Relaxed surfaces of La4Ti5Si4O22 (C2/m)

Miller indices refer to the conventional cell with roughly a = 13.8 Å, b = 5.7 Å, c = 11.2 Å, beta = 100.6°. A slab's termination, or an adsorbate's site, needn't be the most stable one. Unless it was free, the lattice is the bulk crystal's, which may come from another functional.

A (100) slab (16 La, 88 O, 16 Si and 20 Ti atoms, net moment 0.9 μB), relaxed in r2SCAN with the first 54 atoms held:
140
Lattice="11.1386 0 0 -0.0005 11.3478 0 0 0 28.4094" pbc="T T F"
La 2.523 0.002 11.698
Si 4.734 2.838 11.736
O 10.556 2.839 11.691
La 2.523 5.676 11.698
Si 4.734 8.511 11.736
O 10.556 8.513 11.691
O 7.09 0.003 12.367
O 7.09 5.677 12.367
O 4.428 1.516 12.653
La 8.141 2.833 12.676
O 4.429 4.16 12.651
O 4.428 7.19 12.653
La 8.14 8.507 12.676
O 4.429 9.834 12.651
O 1.412 1.424 13.319
O 1.419 4.25 13.317
O 1.412 7.097 13.319
O 1.419 9.924 13.317
Ti 5.57 0 13.594
Ti 11.135 2.843 13.631
Ti 5.57 5.674 13.594
Ti 11.124 5.668 13.571
Ti 11.135 8.516 13.631
Ti 11.124 11.342 13.571
O 9.712 1.423 13.883
O 9.704 4.25 13.885
O 9.712 7.097 13.883
O 9.704 9.924 13.885
O 6.707 1.515 14.544
La 2.99 2.836 14.525
O 6.705 4.159 14.543
O 6.706 7.189 14.544
La 2.989 8.509 14.525
O 6.705 9.833 14.543
O 4.053 0 14.821
O 4.053 5.674 14.821
La 8.607 0.001 15.502
O 0.588 2.839 15.548
Si 6.407 2.838 15.463
La 8.606 5.675 15.502
O 0.588 8.513 15.548
Si 6.407 8.511 15.463
O 0.198 5.671 15.581
O 0.198 11.345 15.581
O 4.968 2.837 16.138
O 4.968 8.511 16.138
Si 3.531 0 16.334
Si 3.531 5.674 16.334
O 7.667 2.838 16.504
O 7.667 8.512 16.504
O 2.641 1.331 16.606
O 2.641 4.344 16.607
O 2.641 7.005 16.606
O 2.641 10.017 16.607
O 5.752 4.438 7.685
O 5.756 10.111 7.683
O 5.817 1.445 8.005
O 2.366 2.567 8.026
O 5.814 7.119 8.007
O 2.366 8.237 8.027
La 1.783 0.248 8.057
La 1.783 5.919 8.059
Si 5.337 0.03 8.572
Si 5.335 5.704 8.575
La 7.091 3.037 8.833
La 7.092 8.709 8.833
O 10.75 0.047 8.893
O 10.75 5.72 8.896
O 3.779 0.001 9.1
O 10.069 2.854 9.055
O 3.777 5.675 9.104
O 10.067 8.528 9.054
Si 2.275 2.839 9.597
Si 2.274 8.512 9.597
O 6.286 5.444 9.931
O 6.286 11.119 9.93
O 1.467 4.213 9.955
O 1.468 9.887 9.953
O 1.423 1.534 10.137
O 1.422 7.208 10.138
Ti 10.452 1.429 10.246
Ti 10.512 4.284 10.22
Ti 10.451 7.105 10.245
Ti 10.512 9.959 10.219
O 8.454 1.322 10.537
O 3.615 2.865 10.536
O 8.453 6.996 10.537
O 3.614 8.539 10.536
O 8.532 4.363 10.615
O 8.532 10.038 10.615
Si 7.584 5.664 10.848
Si 7.584 11.338 10.848
O 6.213 2.799 11.147
O 6.212 8.473 11.147
O 10.914 5.671 11.626
O 10.919 11.345 11.622
Ti 0.624 1.35 16.906
Ti 0.621 4.297 16.896
Ti 0.626 7.049 16.887
Ti 0.619 9.996 16.915
O 9.74 1.469 17.282
O 9.74 4.191 17.317
O 9.745 7.143 17.278
O 9.734 9.865 17.323
O 4.723 0.034 17.449
O 4.721 5.708 17.447
Si 8.896 2.826 17.561
Si 8.896 8.498 17.562
O 7.386 5.623 18.072
O 7.386 11.296 18.088
O 0.94 2.84 18.25
O 0.746 5.677 18.342
O 0.94 8.501 18.25
O 0.73 0.005 18.379
La 3.651 2.833 18.442
La 3.651 8.51 18.442
Si 5.875 0.044 18.617
Si 5.878 5.718 18.611
O 8.508 2.765 19.142
O 8.506 8.418 19.142
La 9.566 0.021 19.412
O 5.622 1.439 19.441
La 9.546 5.693 19.406
O 5.628 7.112 19.435
O 5.515 4.382 19.502
O 5.507 10.058 19.51
Ti 6.739 2.975 19.774
Ti 6.737 8.653 19.77
O 2.5 1.529 20.07
Ti 0.942 2.835 20.132
O 2.489 4.152 20.075
Ti 1.464 5.674 20.099
O 2.505 7.181 20.055
Ti 0.942 8.518 20.132
O 2.485 9.805 20.088
Ti 1.473 0 20.151
O 11.104 1.346 20.601
O 11.091 4.339 20.557
O 11.11 7.002 20.581
O 11.086 9.999 20.577

A (100) slab (16 La, 88 O, 16 Si and 20 Ti atoms, net moment 0.9 μB), relaxed in r2SCAN with the first 52 atoms held:
140
Lattice="11.1386 0 0 -0.0005 11.3478 0 0 0 28.4087" pbc="T T F"
O 9.764 1.498 11.798
O 9.765 4.176 11.798
O 9.764 7.172 11.798
O 9.765 9.85 11.798
O 4.748 0 11.889
O 4.748 5.674 11.889
Si 8.884 2.837 12.064
Si 8.883 8.511 12.064
O 7.435 0 12.274
O 7.435 5.674 12.274
O 1.052 2.836 12.785
O 1.052 8.51 12.785
O 0.677 0.003 12.899
Si 5.993 0.001 12.944
La 3.782 2.84 12.906
O 0.677 5.677 12.899
Si 5.993 5.675 12.944
La 3.782 8.513 12.906
O 8.349 2.841 13.575
O 8.349 8.515 13.575
O 5.688 1.324 13.859
O 5.687 4.354 13.861
La 9.4 5.671 13.884
O 5.688 6.998 13.859
O 5.687 10.028 13.861
La 9.399 11.344 13.884
O 2.678 1.414 14.525
O 2.671 4.261 14.527
O 2.678 7.087 14.525
O 2.671 9.935 14.527
Ti 1.256 0.006 14.839
Ti 1.245 2.832 14.779
Ti 6.829 2.838 14.801
Ti 1.256 5.68 14.839
Ti 1.245 8.505 14.779
Ti 6.829 8.512 14.801
O 10.963 1.414 15.092
O 10.971 4.26 15.091
O 10.963 7.088 15.092
O 10.971 9.934 15.091
La 4.249 -0.001 15.733
La 4.249 5.673 15.733
O 7.965 1.323 15.751
O 7.966 4.353 15.752
O 7.964 6.997 15.751
O 7.965 10.027 15.752
O 5.312 2.837 16.029
O 5.312 8.511 16.029
Si 7.666 0.001 16.671
La 9.866 2.839 16.71
Si 7.666 5.675 16.671
La 9.865 8.513 16.71
O 1.294 1.51 7.842
O 1.29 4.163 7.815
O 1.299 7.187 7.834
O 1.284 9.838 7.824
Ti 0.306 0.003 8.241
Ti 0.312 5.678 8.219
Ti 10.934 2.839 8.337
O 9.889 4.35 8.337
O 9.899 6.994 8.328
Ti 10.936 8.511 8.339
O 9.899 1.319 8.356
O 9.891 10.022 8.367
Ti 5.654 0.132 8.617
Ti 5.661 5.805 8.614
O 6.864 1.546 8.9
O 6.871 7.221 8.899
La 2.839 2.855 9.015
O 6.769 4.271 8.966
La 2.84 8.534 9.016
O 6.762 9.946 8.965
O 3.896 5.586 9.254
O 3.888 11.261 9.259
Si 6.519 2.882 9.799
Si 6.52 8.555 9.798
La 8.746 5.673 9.949
La 8.732 11.346 9.964
O 0.541 2.84 10.098
O 0.332 5.67 10.089
O 0.541 8.514 10.099
O 0.343 11.345 10.13
O 5.018 2.798 10.356
O 5.018 8.467 10.355
Si 3.519 5.661 10.837
Si 3.514 11.336 10.844
O 7.698 2.865 10.942
O 7.698 8.546 10.942
O 2.669 1.347 11.097
O 2.658 4.317 11.129
O 2.667 7.018 11.087
O 2.662 9.988 11.137
Ti 0.641 1.397 11.511
Ti 0.635 4.305 11.506
Ti 0.64 7.041 11.498
Ti 0.637 9.951 11.522
O 1.831 5.649 16.727
O 1.83 11.323 16.729
O 1.474 2.85 16.772
O 1.473 8.525 16.773
O 6.186 5.637 17.259
O 6.186 11.311 17.259
Si 4.814 2.831 17.547
Si 4.814 8.505 17.548
O 3.871 1.519 17.764
O 3.87 7.193 17.764
O 3.934 4.149 17.876
O 8.786 5.665 17.867
O 3.934 9.823 17.877
O 8.787 11.338 17.866
Ti 1.908 1.422 18.145
Ti 1.906 7.096 18.146
Ti 1.914 4.219 18.203
Ti 1.914 9.892 18.204
O 10.964 1.31 18.27
O 10.963 6.984 18.27
O 6.107 2.602 18.471
O 10.937 4.302 18.456
O 6.107 8.277 18.471
O 10.936 9.975 18.459
Si 10.123 5.67 18.811
Si 10.123 11.344 18.812
O 2.329 0.009 19.343
O 8.613 2.9 19.306
O 2.33 5.683 19.343
O 8.612 8.573 19.307
O 1.641 2.788 19.516
O 1.64 8.463 19.518
La 5.295 0.205 19.571
La 5.293 5.878 19.57
Si 7.052 2.876 19.83
Si 7.051 8.549 19.831
O 10.022 0.279 20.38
La 10.599 2.596 20.35
O 6.547 4.279 20.404
O 10.025 5.951 20.38
La 10.598 8.268 20.352
O 6.548 9.953 20.405
O 6.657 1.598 20.713
O 6.655 7.272 20.713

A (11-2) slab (16 La, 88 O, 16 Si and 20 Ti atoms, net moment 0.6 μB), relaxed in r2SCAN with the first 66 atoms held:
140
Lattice="7.3887 0 0 1.1326 14.6181 0 0 0 31.2673" pbc="T T F"
La 1.737 4.466 12.141
O 6.721 5.477 12.091
O 3.51 2.597 12.589
O 7.271 2.771 12.614
O 2.47 6.728 12.609
Ti 1.972 8.691 12.63
Ti 5.652 8.651 12.606
O 1.413 10.638 12.649
O 6.628 0.145 12.668
O 4.007 14.588 12.652
La 2.148 12.899 13.113
O 4.547 11.881 13.181
O 3.812 9.03 13.356
Si 6.904 1.517 13.52
Si 6.115 5.573 13.595
O 4.831 4.626 13.721
O 5.7 7.106 13.932
O 6.37 9.774 14.124
La 5.801 13.861 14.297
O 5.613 1.763 14.497
O 0.674 1.053 14.574
Ti 3.975 3.104 14.592
O 7.277 5.143 14.621
O 1.385 8.463 14.558
Ti 0.822 10.418 14.582
Ti 4.531 10.437 14.623
O 7.709 12.386 14.613
O 2.344 4.45 14.684
La 3.291 6.98 14.886
O 2.683 11.05 15.052
O 3.396 13.714 15.253
O 3.122 1.578 15.464
Si 1.842 0.626 15.601
Si 1.058 4.694 15.666
O 5.322 11.811 15.836
O 4.542 8.949 16.015
La 6.946 7.938 16.064
O 1.331 6.069 16.512
O 5.092 6.243 16.538
O 7.68 10.2 16.532
Ti 3.473 12.123 16.529
O 0.695 3.441 16.575
O 4.449 3.617 16.592
Ti 7.182 12.163 16.553
O 6.623 14.11 16.573
La 6.225 1.752 17.036
O 1.235 0.735 17.104
O 1.632 12.502 17.279
Si 4.725 4.989 17.443
Si 3.936 9.045 17.518
O 2.652 8.098 17.644
O 3.521 10.578 17.855
O 4.191 13.246 18.047
La 2.49 2.715 18.22
O 3.434 5.235 18.421
O 4.397 1.24 18.536
O 5.884 4.524 18.497
Ti 1.796 6.575 18.516
O 5.098 8.615 18.545
O 6.595 11.935 18.481
Ti 2.352 13.909 18.547
Ti 6.031 13.89 18.505
O 7.554 7.922 18.607
La 1.112 10.452 18.81
O 7.893 14.522 18.975
O 7.473 2.567 19.177
Si 6.071 12.555 7.829
O 2.299 4.964 7.932
O 1.554 1.909 8.139
La 3.641 1.031 8.429
O 4.566 3.348 8.722
Ti 3.92 5.118 8.744
O 6.079 11.176 8.702
O 3.498 13.742 8.706
Ti 0.663 5.135 8.822
O 3.778 7.081 8.856
O 2.474 11.15 8.901
O 6.518 13.766 8.861
La 4.407 9.412 9.23
O 6.181 5.545 9.268
O 6.697 8.471 9.344
Si 0.908 2.018 9.577
Si 2.818 12.597 9.569
O 6.925 1.273 9.937
O 0.582 3.587 9.995
O 1.204 6.345 10.198
La 7.944 10.394 10.256
Ti 6.723 7.102 10.503
O 1.507 13.033 10.488
O 2.084 1.59 10.641
O 3.561 5.001 10.569
Ti 7.263 14.262 10.61
Ti 3.045 6.996 10.674
O 2.514 8.873 10.703
O 4.523 0.999 10.782
O 3.867 12.158 10.777
La 5.593 3.466 10.902
O 4.899 7.553 11.177
O 5.547 10.232 11.348
O 6.418 12.724 11.55
Si 5.134 11.779 11.673
Si 3.224 1.225 11.751
O 7.49 8.318 11.911
O 0.919 5.073 19.331
Si 7.051 4.102 19.52
Si 6.274 8.155 19.557
O 1.918 0.64 19.779
O 2.27 12.419 19.904
La 4.662 11.369 20.063
O 2.389 7.056 20.414
O 6.597 9.573 20.357
O 3.001 9.669 20.394
O 5.437 13.7 20.414
Ti 3.803 1.013 20.484
O 3.11 2.965 20.485
O 5.984 6.921 20.484
Ti 0.099 0.846 20.611
O 6.457 4.303 21.045
O 5.637 1.353 21.187
La 4.114 5.474 21.307
Si 2.668 8.409 21.327
Si 1.971 12.565 21.549
O 1.129 13.948 21.756
O 0.63 2.184 22.013
O 1.085 11.284 21.965
O 1.26 8.584 22.119
Ti 2.466 2.851 22.192
La 7.668 6.364 22.19
Ti 7.085 9.975 22.188
O 5.844 11.292 22.236
O 3.449 12.58 22.191
Ti 6.063 2.837 22.271
O 3.861 7.866 22.292
O 3.17 0.98 22.359
O 2.007 4.644 22.429
La 5.438 13.581 22.696
O 4.392 3.37 22.764
O 5.571 6.17 23.135
O 6.308 8.621 23.122
Si 4.946 7.681 23.709

A (20-1) slab (16 La, 88 O, 16 Si and 20 Ti atoms), relaxed in r2SCAN with the first 52 atoms held:
140
Lattice="11.3478 0 0 2.8382 11.9398 0 0 0 28.1512" pbc="T T F"
O 4.252 7.877 11.806
O 7.098 7.869 11.803
O 9.926 7.877 11.806
O 12.772 7.869 11.803
O 5.674 1.802 11.917
O 11.348 1.802 11.917
La 2.835 0.432 12.216
La 8.508 0.432 12.216
Ti 5.681 9.22 12.341
Ti 11.354 9.22 12.341
Ti 2.832 9.195 12.397
Ti 8.506 9.195 12.397
La 5.673 6.052 12.525
La 11.347 6.052 12.525
O 2.837 4.713 12.826
O 8.511 4.713 12.826
O 4.251 10.542 12.933
O 7.099 10.549 12.936
O 9.925 10.542 12.933
O 12.773 10.549 12.936
Si 5.673 2.24 13.489
Si 11.347 2.24 13.489
O 5.674 3.808 13.744
O 11.348 3.808 13.744
O 1.32 1.472 14.076
O 4.35 1.473 14.075
O 6.994 1.472 14.076
O 10.024 1.473 14.075
O 5.677 8.267 14.123
O 11.351 8.267 14.123
O 2.835 8.608 14.315
O 8.509 8.608 14.315
Si 2.837 5.125 14.385
Si 8.511 5.125 14.385
O 1.499 6.004 14.659
O 4.176 6.003 14.658
O 7.173 6.004 14.659
O 9.85 6.003 14.658
La 2.839 11.17 14.817
La 8.513 11.17 14.817
O 2.833 3.835 15.334
O 8.507 3.835 15.334
Ti 2.837 1.889 15.496
Ti 8.51 1.889 15.496
Ti 4.296 7.859 15.501
Ti 7.052 7.859 15.502
Ti 9.97 7.859 15.501
Ti 12.726 7.859 15.502
O 5.675 11.883 15.66
O 11.349 11.883 15.66
La 5.678 4.531 16.18
La 11.352 4.531 16.18
Si 5.735 7.768 7.719
Si 11.409 7.768 7.719
O 2.838 11.001 8.193
O 8.512 11.001 8.193
O 5.687 11.243 8.238
O 11.361 11.243 8.238
O 1.848 3.84 8.318
O 7.522 3.84 8.318
O 4.43 8.595 8.576
O 6.986 8.612 8.592
O 10.104 8.595 8.576
O 12.66 8.612 8.592
La 2.905 1.801 8.714
La 8.579 1.801 8.714
O 5.798 6.272 8.651
O 11.472 6.271 8.651
Ti 6.13 4.526 9.174
Ti 11.803 4.526 9.174
Ti 4.268 10.396 9.158
Ti 7.108 10.406 9.197
Ti 9.942 10.396 9.158
Ti 12.782 10.406 9.197
O 5.315 2.639 9.347
O 10.989 2.639 9.347
La 2.887 7.292 9.882
La 8.56 7.292 9.882
O 1.327 0.596 10.055
O 7.001 0.596 10.055
O 4.323 0.414 10.187
O 9.997 0.414 10.187
Si 5.613 1.384 10.352
Si 11.287 1.384 10.352
O 2.857 9.801 10.473
O 8.531 9.801 10.473
O 4.194 5.059 10.633
O 9.868 5.059 10.633
O 5.654 10.181 10.626
O 11.328 10.181 10.626
O 1.524 5.037 10.727
O 7.198 5.037 10.727
O 2.845 2.702 11.001
O 8.519 2.702 11.001
Si 2.909 4.276 11.248
Si 8.583 4.276 11.248
O 4.35 9.698 16.309
O 10.023 9.698 16.309
O 7.007 9.697 16.429
O 12.681 9.697 16.429
O 1.224 2.33 16.711
O 6.898 2.33 16.711
Si 5.667 10.606 16.662
Si 11.341 10.606 16.662
O 5.674 7.093 16.758
O 11.348 7.093 16.758
O 2.846 7.341 16.759
O 8.52 7.341 16.759
O 4.286 2.319 17.009
O 9.96 2.319 17.009
O 5.617 0.004 17.248
O 11.291 0.004 17.248
Si 5.663 1.581 17.588
Si 11.337 1.581 17.588
O 1.408 5.188 18.235
O 7.082 5.188 18.235
O 5.453 10.925 18.247
O 11.127 10.925 18.247
O 4.265 5.204 18.26
O 9.939 5.204 18.26
Ti 2.85 6.448 18.356
Ti 8.524 6.448 18.356
Ti 5.684 6.706 18.615
Ti 11.358 6.706 18.615
La 2.955 9.77 18.572
La 8.629 9.77 18.572
La 2.562 2.924 18.779
La 8.236 2.924 18.779
O 6.054 2.131 19.04
O 11.727 2.131 19.04
O 7.189 7.621 19.14
O 12.863 7.621 19.14
O 4.19 7.649 19.155
O 9.864 7.649 19.155
O 3.127 1.081 19.844
O 8.801 1.081 19.844
Si 5.949 11.428 19.802
Si 11.623 11.428 19.802
O 7.34 10.69 20.084
O 13.014 10.69 20.085

A (001) slab (8 La, 44 O, 8 Si and 10 Ti atoms, net moment 0.1 μB), relaxed in r2SCAN with the first 26 atoms held:
70
Lattice="7.3887 0 0 3.0306 10.4776 0 0 0 26.5798" pbc="T T F"
Si 5.416 2.252 11.37
Si 3.237 7.49 11.37
Ti 0.945 0.393 11.849
Ti 6.154 5.632 11.849
Si 1.695 3.777 12.326
Si 6.904 9.016 12.326
O 1.418 2.231 12.789
O 7.793 4.672 12.79
O 6.628 7.47 12.789
O 5.613 9.911 12.79
O 5.054 2.102 12.91
O 2.875 7.341 12.91
O 2.853 4.259 13.373
O 8.063 9.498 13.373
O 0.092 0.035 13.569
O 5.301 5.274 13.569
Si 4.021 4.745 14.373
Si 9.23 9.984 14.373
La 3.195 1.328 14.481
La 6.848 2.852 14.544
La 8.405 6.567 14.481
La 4.669 8.091 14.544
O 5.594 0.704 15.287
O 4.443 3.471 15.288
O 3.414 5.943 15.287
O 9.652 8.71 15.288
O 6.803 1.292 8.179
O 4.624 6.53 8.178
O 8.803 5.184 8.449
O 6.624 10.422 8.449
O 2.766 2.565 8.455
O 7.975 7.803 8.455
La 7.871 2.923 9.097
La 5.692 8.162 9.096
La 3.721 4.837 9.183
La 8.931 10.076 9.183
Si 3.133 1.236 9.282
Si 8.343 6.475 9.282
O 1.848 0.875 10.241
O 7.058 6.114 10.241
O 4.376 1.578 10.313
O 2.197 6.817 10.313
O 2.101 3.906 10.824
O 7.31 9.145 10.824
O 5.634 3.811 10.905
O 3.455 9.05 10.905
O 6.768 1.379 11.059
O 4.589 6.618 11.06
O 1.37 2.107 15.895
O 7.68 4.724 15.899
O 6.581 7.346 15.898
O 5.495 9.962 15.898
Ti 5.536 0.854 17.248
O 6.398 2.636 17.202
Ti 4.548 3.349 17.244
Ti 3.359 6.088 17.249
O 4.215 7.872 17.206
Ti 9.757 8.592 17.244
Ti 1.73 0.655 17.343
O 3.695 1.572 17.281
Ti 8.389 3.541 17.343
Ti 6.939 5.896 17.346
O 8.91 6.814 17.287
Ti 6.21 8.779 17.346
O 7.339 0.031 17.536
O 5.161 5.267 17.536
O 2.761 4.175 17.572
O 7.969 9.417 17.572
O 7.643 4.704 18.541
O 5.461 9.943 18.541

A (001) slab (8 La, 44 O, 8 Si and 10 Ti atoms), relaxed in r2SCAN with the first 26 atoms held:
70
Lattice="7.3887 0 0 3.0306 10.4776 0 0 0 26.5798" pbc="T T F"
Si 5.416 2.252 11.37
Si 3.237 7.49 11.37
Ti 0.945 0.393 11.849
Ti 6.154 5.632 11.849
Si 1.695 3.777 12.326
Si 6.904 9.016 12.326
O 1.418 2.231 12.789
O 7.793 4.672 12.79
O 6.628 7.47 12.789
O 5.613 9.911 12.79
O 5.054 2.102 12.91
O 2.875 7.341 12.91
O 2.853 4.259 13.373
O 8.063 9.498 13.373
O 0.092 0.035 13.569
O 5.301 5.274 13.569
Si 4.021 4.745 14.373
Si 9.23 9.984 14.373
La 3.195 1.328 14.481
La 6.848 2.852 14.544
La 8.405 6.567 14.481
La 4.669 8.091 14.544
O 5.594 0.704 15.287
O 4.443 3.471 15.288
O 3.414 5.943 15.287
O 9.652 8.71 15.288
O 6.804 1.291 8.177
O 4.624 6.531 8.177
O 8.802 5.183 8.449
O 6.623 10.422 8.449
O 2.766 2.565 8.454
O 7.975 7.804 8.453
La 7.87 2.922 9.097
La 5.691 8.161 9.097
La 3.72 4.837 9.181
La 8.929 10.075 9.181
Si 3.133 1.236 9.282
Si 8.342 6.475 9.282
O 1.849 0.876 10.241
O 7.058 6.115 10.241
O 4.377 1.578 10.313
O 2.197 6.817 10.313
O 2.102 3.906 10.824
O 7.311 9.144 10.824
O 5.634 3.811 10.905
O 3.455 9.05 10.905
O 6.767 1.379 11.059
O 4.588 6.617 11.059
O 1.375 2.104 15.904
O 7.682 4.724 15.896
O 6.585 7.343 15.905
O 5.503 9.963 15.896
Ti 5.575 0.773 17.247
O 3.768 1.604 17.244
O 6.342 2.601 17.154
Ti 4.523 3.423 17.246
Ti 3.395 6.012 17.247
O 8.977 6.843 17.244
O 4.163 7.841 17.154
Ti 9.734 8.662 17.246
Ti 1.774 0.688 17.365
Ti 8.358 3.513 17.36
Ti 6.983 5.926 17.366
Ti 6.18 8.751 17.36
O 7.336 0.041 17.621
O 2.763 4.149 17.645
O 5.155 5.279 17.622
O 7.974 9.389 17.647
O 7.644 4.702 18.552
O 5.465 9.941 18.552
